Relaxed point defects in Ag2CuAsSe4 (I-4)

Each is one defect in a periodic cell, named by the atoms that it adds and removes. Nearby atoms may have rearranged, and its site needn't be the most stable one. Unless it was free, the lattice is the bulk crystal's, which may come from another functional.

One Ag vacancy (Ag15As8Cu8Se32), relaxed in r2SCAN+rVV10:
63
Lattice="-11.9025 0 0 0 -11.9025 0 5.9513 5.9513 10.807" pbc="T T T"
Ag -5.951 -5.951 0
Cu -9.069 -8.979 0.081
Ag 0 -5.951 0.067
Cu -2.833 -2.924 0.081
Se -10.293 -10.722 1.089
Se -1.609 -1.181 1.089
Se -4.304 -10.402 1.341
Se -1.719 -7.483 1.31
Se -7.702 -7.441 1.3
Se -4.201 -4.461 1.3
Se -10.183 -4.42 1.31
Se -7.599 -1.501 1.341
Ag 0.151 -9.059 2.532
Ag -0.151 -2.843 2.532
As -8.926 -0.003 2.639
As -2.977 0.003 2.639
Ag -5.98 -8.875 2.738
As -8.965 -5.951 2.688
As -2.938 -5.952 2.688
Ag -5.922 -3.028 2.738
Se 1.452 -7.265 4.036
Se -1.452 -4.637 4.036
Se 1.502 -1.293 4.024
Se -1.502 1.293 4.024
Se -4.428 -7.186 4.103
Se -7.474 -4.716 4.103
Se -4.42 -1.272 4.085
Se -7.483 1.272 4.085
Cu 0 0 5.346
Ag -2.946 -8.926 5.396
Ag 2.975 -8.897 5.411
Cu 0 -5.951 5.403
Ag -2.975 -3.006 5.411
Ag 2.946 -2.977 5.396
Cu -5.951 0 5.403
Cu -5.951 -5.951 5.461
Se -7.223 -1.531 6.722
Se -1.235 -1.523 6.704
Se -4.679 1.531 6.722
Se 1.235 1.523 6.704
Se -7.244 -7.453 6.783
Se -1.314 -7.403 6.771
Se 1.314 -4.499 6.771
Se -4.659 -4.449 6.783
As 0 -3.014 8.119
Ag -2.923 0.029 8.069
Ag 2.923 -0.029 8.069
As 0 3.014 8.119
As -5.949 -2.974 8.168
As -5.954 2.974 8.168
Ag -3.108 -6.102 8.275
Ag 3.108 -5.8 8.275
Se -1.532 -4.232 9.497
Se 1.49 -1.751 9.507
Se -4.451 -1.647 9.466
Se 4.451 1.647 9.466
Se -1.49 1.751 9.507
Se 1.532 4.232 9.497
Se 4.771 -4.342 9.718
Se -4.771 4.342 9.718
Ag 0 -5.951 10.74
Cu 3.027 -3.118 10.726
Cu -3.027 3.118 10.726
